Relaxed surfaces of Cs2HfGe3O9 (P212121)

Miller indices refer to the conventional cell with roughly a = 10.8 Å, b = 13.8 Å, c = 7.5 Å. A slab's termination, or an adsorbate's site, needn't be the most stable one. Unless it was free, the lattice is the bulk crystal's, which may come from another functional.

A (010) slab (8 Cs, 12 Ge, 4 Hf and 36 O atoms), relaxed in r2SCAN with the first 32 atoms held:
60
Lattice="7.6624 0 0 0 10.7792 0 0 0 32.1736" pbc="T T F"
O 0.238 4.734 12.481
O 7.424 10.123 12.817
O 4.425 9.821 12.935
Hf 5.777 0.612 13.089
O 4.252 1.955 13.348
O 7.153 2.154 13.377
Ge 4.025 3.635 13.67
Ge 7.164 3.839 13.76
O 5.536 4.487 14.057
O 1.942 6.235 14.289
Cs 6.13 7.711 14.35
Cs 1.786 0.738 14.851
O 5.895 10.718 15.065
O 3.07 3.719 15.153
O 0.28 4.155 15.317
Ge 1.853 4.971 15.475
Ge 5.684 0.418 16.699
O 4.111 1.235 16.856
O 6.901 1.671 17.021
O 2.064 5.451 17.108
Cs 5.617 4.651 17.323
Cs 2.299 8.458 17.824
O 5.773 9.934 17.884
O 1.705 0.903 18.116
Ge 3.333 1.55 18.414
Ge 0.194 1.754 18.503
O 3.322 3.235 18.797
O 0.42 3.434 18.826
Hf 1.946 4.778 19.085
O 0.594 6.347 19.239
O 3.593 6.046 19.357
O 4.069 0.656 19.692
O 6.014 0.215 8.177
Cs 1.32 0.256 8.306
Ge 5.813 10.401 9.734
O 7.279 9.329 10.019
O 4.519 9.162 10.05
Cs 5.73 6.069 10.567
O 5.705 0.732 11.074
O 2.076 9.858 11.217
Ge 0.463 9.209 11.542
Ge 3.63 9.093 11.569
O 3.341 7.369 11.852
O 0.501 7.486 11.915
O 3.266 4.545 12.378
Hf 1.876 6.033 12.385
O 7.097 0.845 19.796
Hf 5.707 10.135 19.789
O 4.332 8.683 20.258
O 7.172 8.799 20.322
Ge 4.294 6.96 20.632
Ge 7.461 7.076 20.604
O 5.907 6.311 20.957
O 1.874 4.657 21.1
Cs 1.899 10.099 21.607
O 0.688 7.007 22.124
O 3.448 6.84 22.155
Ge 1.982 5.768 22.439
Cs 5.152 5.134 23.868
O 2.183 5.175 23.996
